Computed properties of Ca4P2BrI (R-3m)

This crystal was built from Ca4N2BrI (R-3m; itself a constructed crystal) by replacing N by P.

r2SCAN: meta-GGA DFT (VASP), gave the structure
HSE06: hybrid DFT (VASP), at the r2SCAN geometry
PBEsol: plane-wave DFT (VASP), relaxed for itself

Computing times, on virtual CPUs of a shared AMD EPYC server
Method | k-points | One run
r2SCAN (VASP) | 7×7×7 | 3 min on 4 CPUs
PBEsol (VASP) | 7×7×7 | 2.8 min on 2 CPUs
MGGAC (VASP) | 7×7×7 | 4.6 min on 2 CPUs
r2SCAN+rVV10 (VASP) | 7×7×7 | 3.8 min on 8 CPUs
HSE06 (VASP) | 4×4×4 | 8.3 min on 16 CPUs
One run is the wall time to compute the 8-atom cell from scratch, at fixed geometry with those k-points, plus any analysis of its bands, orbitals and charges, which differs between methods.

Spin-orbit coupling is left out of the properties listed below, though the crystal holds I. The formation energy's elemental references include the Br2 molecule, the I2 molecule and orthorhombic P.

The crystal is trigonal (R-3m). Its primitive cell in JSON:
{"lattice_angstrom": [[2.135, 3.698, 0.0], [-2.135, 3.698, 0.0], [0.0, -2.4653, 14.4474]], "species": ["P", "P", "Ca", "Ca", "Ca", "Ca", "Br", "I"], "fractional": [[0.2472, 0.2472, 0.7415], [0.7528, 0.7528, 0.2585], [0.119, 0.119, 0.3569], [0.881, 0.881, 0.6431], [0.3868, 0.3868, 0.1603], [0.6132, 0.6132, 0.8397], [0.5, 0.5, 0.5], [0.0, 0.0, 0.0]]}

Band gap (eV): r2SCAN gives 1.95, HSE06 gives 2.41, PBEsol gives 1.45
Formation energy (eV/atom): r2SCAN gives −1.766, PBEsol gives −1.572
Volume per atom (Å³): r2SCAN gives 28.52, PBEsol gives 27.43
Bulk modulus (GPa): r2SCAN gives 37, PBEsol gives 37
Harmonic-mean electron mass (m_e): r2SCAN gives 0.473, PBEsol gives 0.439
Harmonic-mean hole mass (m_e): r2SCAN gives 0.76, PBEsol gives 0.65

In r2SCAN the gap is indirect; the valence edge is mainly P p and Ca d; the conduction edge is mainly Ca d.

At 0 K, PBEsol finds no imaginary vibration at the zone centre.